Relaxed crystal structures

Li6AgBiO6 (R-3m), relaxed in r2SCAN:
{"group": "R-3m", "cell": {"a": 8.332, "c": 7.24}, "sites": [["Li", "18f", 0.3475, 0, 0], ["Ag", "3b", 0, 0, 0.5], ["Bi", "3a", 0, 0, 0], ["O", "18h", 0.1238, 0.8762, 0.1563]]}

Li7BiO6 (R3), relaxed in r2SCAN:
{"group": "R3", "cell": {"a": 5.611, "c": 15.053}, "sites": [["Bi", "3a", 0, 0, 0], ["Li", "3a", 0, 0, 0.3504], ["O", "9b", 0.284, -0.0396, 0.0846], ["O", "9b", 0.6989, -0.0109, 0.9147], ["Li", "9b", 0.655, 0.0486, 0.118], ["Li", "9b", 0.3873, 0.0057, 0.8849]]}

Li7BiO6 (R3m), relaxed in r2SCAN:
{"group": "R3m", "cell": {"a": 8.354, "c": 7.38}, "sites": [["Li", "18c", 0.3507, 0.006, 0], ["Li", "3a", 0, 0, 0.3183], ["Bi", "3a", 0, 0, -0.0225], ["O", "9b", 0.116, 0.884, 0.161], ["O", "9b", 0.8734, 0.1266, 0.8447]]}

Li4Bi2O5 (Cmcm), relaxed in r2SCAN:
{"group": "Cmcm", "cell": {"a": 23.544, "b": 5.068, "c": 4.708}, "sites": [["Li", "8e", 0.0481, 0, 0], ["Li", "8e", 0.5487, 0, 0], ["Bi", "8g", 0.1728, 0.2536, 0.25], ["O", "4c", 0, 0.7488, 0.25], ["O", "8g", 0.0862, 0.2456, 0.25], ["O", "8g", 0.177, 0.669, 0.25]]}

LiBiO2 (C2/c), relaxed in r2SCAN:
{"group": "C2/c", "cell": {"a": 19.243, "b": 5.24, "c": 4.909, "beta": 106.33}, "sites": [["Li", "4e", 0, 0.0001, 0.25], ["Li", "4e", 0, 0.5012, 0.25], ["Bi", "8f", 0.1567, 0.2583, 0.1679], ["O", "8f", 0.0462, 0.2476, 0.0518], ["O", "8f", 0.1637, 0.655, 0.2474]]}

Li11BiO7 (C2/c), relaxed in r2SCAN:
{"group": "C2/c", "cell": {"a": 64.897, "b": 4.728, "c": 4.665, "beta": 93.54}, "sites": [["Bi", "8f", 0.0284, 0.2442, 0.0561], ["O", "8f", 0.0273, 0.6921, 0.0743], ["O", "8f", 0.0598, 0.244, 0.0869], ["O", "8f", 0.0919, 0.7491, 0.1143], ["O", "8f", 0.127, 0.2498, 0.1444], ["O", "8f", 0.1622, 0.75, 0.1746], ["O", "8f", 0.1973, 0.25, 0.2047], ["O", "8f", 0.2324, 0.75, 0.2349], ["Li", "8f", 0.0745, 0.0001, 0.3494], ["Li", "8f", 0.074, 0.5001, 0.3488], ["Li", "8f", 0.1095, 0, 0.3794], ["Li", "8f", 0.1094, 0.5, 0.3793], ["Li", "8f", 0.1446, 0, 0.4095], ["Li", "8f", 0.1446, 0.5, 0.4095], ["Li", "8f", 0.1797, 0, 0.4397], ["Li", "8f", 0.1797, 0.5, 0.4396], ["Li", "8f", 0.2149, 0, 0.4698], ["Li", "8f", 0.2149, 0.5, 0.4698], ["Li", "8f", 0.25, 0, 0.5]]}

Li4Bi2O5 (P2/c), relaxed in r2SCAN:
{"group": "P2/c", "cell": {"a": 11.735, "b": 5.054, "c": 4.823, "beta": 101.37}, "sites": [["Bi", "4g", 0.1471, 0.2518, 0.0769], ["O", "4g", 0.1354, 0.6648, 0.1295], ["O", "4g", 0.3247, 0.2466, 0.1662], ["O", "2f", 0.5, 0.7493, 0.25], ["Li", "4g", 0.4018, 0.0051, 0.4574], ["Li", "4g", 0.4007, 0.5058, 0.4463]]}
